Relaxed point defects in ScZr6N8 (Fm-3m)

Each is one defect in a periodic cell, named by the atoms that it adds and removes. Nearby atoms may have rearranged, and its site needn't be the most stable one. Unless it was free, the lattice is the bulk crystal's, which may come from another functional.

V in place of one Sc atom (N48Sc5VZr36, net moment 1.5 μB), relaxed in r2SCAN:
90
Lattice="9.078 -4.539 4.539 18.156 0 0 13.617 -4.539 18.156" pbc="T T T"
V 0 0 0
N 2.157 0 0
N 6.892 0 0
Sc 9.078 0 0
N 11.264 0 0
N 15.999 0 0
Zr 4.539 -2.27 2.27
N 6.817 -2.274 2.274
Zr 9.079 -2.272 2.272
N 11.339 -2.274 2.274
Zr 13.617 -2.27 2.27
N 15.895 -2.265 2.265
Zr 18.155 -2.267 2.267
N 20.417 -2.265 2.265
N 9.078 -2.438 4.539
N 18.156 -2.351 4.531
Zr 6.806 -2.288 4.539
Zr 11.35 -2.286 4.538
Zr 15.882 -2.267 4.537
Zr 20.43 -2.269 4.537
N 13.613 -2.186 4.542
N 22.699 -2.188 4.54
N 27.234 -4.539 6.64
N 18.156 -4.547 6.727
Zr 11.35 -4.539 6.79
Zr 15.883 -4.541 6.809
Zr 20.43 -4.541 6.811
Zr 24.962 -4.54 6.792
N 6.815 -2.274 6.805
Zr 9.078 -2.273 6.805
N 11.341 -2.273 6.804
Zr 13.618 -2.27 6.809
N 15.889 -2.268 6.809
Zr 18.156 -2.269 6.809
N 20.423 -2.269 6.81
Zr 22.694 -2.269 6.808
N 13.613 -4.538 6.89
N 22.699 -4.536 6.892
N 11.431 -4.539 9.074
Sc 13.617 -4.541 9.076
N 15.803 -4.543 9.078
N 20.509 -4.542 9.079
Sc 22.695 -4.538 9.079
N 24.881 -4.538 9.075
N 13.618 -2.355 9.079
Zr 6.809 -2.27 9.078
Zr 11.347 -2.273 9.076
Zr 15.887 -2.27 9.078
N 22.694 -2.349 9.088
Zr 11.348 -4.539 11.348
N 13.616 -4.538 11.262
Zr 15.887 -4.541 11.344
Zr 20.426 -4.539 11.348
N 22.696 -4.529 11.268
N 18.155 -4.549 11.427
Zr 24.964 -4.537 11.351
N 27.235 -4.54 11.433
Zr 29.504 -6.805 13.619
N 18.157 -6.729 13.607
N 27.233 -6.723 13.616
N 15.97 -4.54 13.62
Sc 18.156 -4.54 13.616
N 20.342 -4.536 13.616
N 25.048 -4.535 13.617
Sc 27.234 -4.537 13.619
N 29.42 -4.539 13.621
N 18.152 -4.542 15.803
N 27.238 -4.54 15.805
Zr 18.157 -6.809 15.887
N 20.428 -6.809 15.885
Zr 22.695 -6.809 15.886
N 24.962 -6.81 15.886
Zr 27.233 -6.808 15.886
N 29.51 -6.805 15.891
Zr 31.773 -6.805 15.89
N 34.036 -6.804 15.89
Zr 15.889 -4.538 15.903
Zr 20.421 -4.537 15.884
Zr 24.969 -4.537 15.886
Zr 29.501 -4.539 15.905
N 22.695 -4.531 15.968
N 13.617 -4.539 16.055
N 18.152 -6.89 18.155
N 27.238 -6.892 18.153
Zr 20.422 -6.809 18.158
Zr 24.969 -6.811 18.158
Zr 29.501 -6.792 18.157
Zr 34.045 -6.79 18.156
N 22.695 -6.727 18.164
N 31.773 -6.64 18.156

V in place of one Zr atom (N48Sc6VZr35, net moment 1.6 μB), relaxed in r2SCAN:
90
Lattice="9.078 -4.539 4.539 18.156 0 0 13.617 -4.539 18.156" pbc="T T T"
Zr 4.539 -2.261 2.278
N 6.81 -2.267 2.28
N 11.348 -2.271 2.276
Zr 13.617 -2.267 2.272
N 15.886 -2.263 2.268
N 20.424 -2.259 2.272
N 11.251 -4.53 4.546
N 25.061 -4.532 4.548
N 18.154 -2.358 4.54
N 9.079 -2.348 4.526
Zr 15.89 -2.271 4.538
Zr 20.423 -2.271 4.537
N 13.609 -2.182 4.543
N 22.704 -2.182 4.545
Sc 9.078 -4.523 4.555
Zr 6.86 -2.258 4.558
Zr 11.294 -2.258 4.559
N 27.233 -4.552 6.73
N 18.158 -4.538 6.72
Zr 11.296 -4.52 6.82
Zr 15.889 -4.541 6.807
Zr 20.422 -4.54 6.807
Zr 25.018 -4.519 6.82
N 6.851 -2.27 6.809
V 9.078 -2.27 6.809
N 11.305 -2.269 6.808
Zr 13.616 -2.27 6.809
N 15.869 -2.269 6.808
Zr 18.156 -2.27 6.809
N 20.443 -2.27 6.809
Zr 22.696 -2.269 6.808
N 13.608 -4.533 6.896
N 22.703 -4.535 6.896
N 11.423 -4.541 9.08
Sc 13.617 -4.539 9.078
N 15.811 -4.537 9.076
N 20.501 -4.538 9.077
Sc 22.695 -4.539 9.078
N 24.89 -4.541 9.08
N 13.608 -2.357 9.072
N 22.703 -2.357 9.074
Zr 6.862 -2.281 9.058
Zr 11.296 -2.281 9.059
Zr 15.938 -4.558 11.336
Zr 20.372 -4.559 11.336
Zr 11.345 -4.537 11.349
N 13.626 -4.545 11.26
N 22.687 -4.543 11.26
Zr 24.968 -4.538 11.349
N 18.157 -4.526 11.426
N 27.232 -4.54 11.436
Zr 24.967 -6.807 13.619
Zr 29.5 -6.807 13.618
N 18.155 -6.73 13.63
N 27.236 -6.72 13.616
Sc 18.156 -4.555 13.601
N 15.983 -4.548 13.61
N 20.329 -4.546 13.608
N 25.05 -4.536 13.618
Sc 27.234 -4.536 13.62
N 29.418 -4.538 13.62
N 18.155 -4.532 15.804
N 27.234 -4.541 15.806
Zr 18.158 -6.807 15.895
N 20.424 -6.811 15.876
Zr 22.695 -6.817 15.878
N 24.966 -6.819 15.884
Zr 27.232 -6.8 15.888
N 29.504 -6.815 15.888
Zr 31.773 -6.811 15.884
N 34.042 -6.807 15.88
Zr 15.887 -4.539 15.887
Zr 20.424 -4.547 15.882
Zr 24.965 -4.539 15.887
Zr 29.505 -4.531 15.891
N 13.618 -4.546 15.969
N 22.695 -4.537 15.967
Zr 24.966 -6.813 18.148
N 31.772 -6.726 18.149
N 18.156 -6.889 18.154
N 27.235 -6.891 18.163
Zr 20.426 -6.809 18.156
Zr 29.504 -6.809 18.156
Zr 34.041 -6.804 18.164
N 22.695 -6.728 18.158
N 20.511 -4.54 18.153
Sc 22.695 -4.542 18.153
N 24.879 -4.542 18.155
Zr 22.693 -6.81 20.417
Zr 31.775 -6.817 20.424

V in place of one N atom (N47Sc6VZr36, net moment 2.6 μB), relaxed in r2SCAN:
90
Lattice="9.078 -4.539 4.539 18.156 0 0 13.617 -4.539 18.156" pbc="T T T"
V 4.515 0 0
Sc 9.024 0 0
N 15.984 -0.007 0.007
Sc 18.092 0 0
Zr 13.583 -2.234 2.234
N 6.778 -2.271 2.271
Zr 9.061 -2.27 2.27
N 11.323 -2.27 2.27
N 15.854 -2.269 2.269
Zr 18.136 -2.27 2.27
N 20.401 -2.268 2.268
Zr 22.658 -2.304 2.304
N 15.824 -4.533 4.533
N 20.29 -4.538 4.538
N 9.076 -2.368 4.542
N 18.117 -2.36 4.542
Zr 6.791 -2.269 4.534
N 13.577 -2.292 4.538
Zr 20.392 -2.297 4.542
Zr 15.901 -2.231 4.545
N 22.676 -2.185 4.532
Zr 11.268 -2.123 4.543
N 18.118 -4.535 6.718
N 27.233 -4.536 6.71
N 13.58 -4.539 6.787
Zr 15.904 -4.546 6.847
Zr 20.391 -4.535 6.782
Zr 24.944 -4.53 6.806
N 6.782 -2.266 6.802
Zr 9.058 -2.262 6.821
N 11.321 -2.269 6.806
N 15.863 -2.278 6.811
Zr 18.138 -2.26 6.814
N 20.407 -2.262 6.818
Zr 22.672 -2.276 6.803
Zr 13.584 -2.237 6.84
N 22.672 -4.548 6.892
Zr 11.271 -4.537 6.956
Sc 22.674 -4.553 9.074
N 24.857 -4.562 9.058
N 11.411 -4.544 9.076
Sc 13.607 -4.541 9.066
N 15.782 -4.533 9.079
N 20.483 -4.539 9.075
N 13.602 -2.358 9.068
N 22.669 -2.383 9.072
Zr 24.941 -2.302 9.073
N 13.598 -4.543 11.238
N 22.671 -4.551 11.255
Zr 15.865 -4.546 11.347
Zr 24.947 -4.54 11.326
Zr 29.489 -4.536 11.338
Zr 20.402 -4.534 11.38
N 27.219 -4.529 11.436
N 18.13 -4.533 11.461
Zr 20.408 -6.787 13.618
Zr 24.95 -6.799 13.614
Zr 29.482 -6.808 13.624
N 18.132 -6.716 13.629
N 27.215 -6.699 13.621
N 15.944 -4.536 13.617
Sc 18.135 -4.535 13.631
N 20.318 -4.519 13.64
N 25.028 -4.537 13.622
Sc 27.224 -4.527 13.619
N 29.399 -4.54 13.611
Zr 15.807 -4.543 15.74
Zr 20.44 -4.545 15.848
N 27.215 -4.532 15.802
Zr 18.123 -6.84 15.854
N 20.402 -6.811 15.895
Zr 22.677 -6.814 15.877
N 24.946 -6.818 15.879
Zr 27.211 -6.803 15.893
N 29.477 -6.802 15.883
Zr 31.753 -6.821 15.879
N 34.016 -6.806 15.886
N 18.116 -4.538 15.909
Zr 24.931 -4.542 15.914
Zr 29.486 -4.534 15.886
N 13.615 -4.542 15.985
N 22.656 -4.542 15.977
Zr 29.483 -6.806 18.147
Zr 33.966 -6.956 18.154
N 27.211 -6.892 18.165
N 18.119 -6.787 18.156
Zr 20.443 -6.847 18.163
Zr 24.93 -6.782 18.152
N 22.657 -6.718 18.152
N 31.772 -6.71 18.153
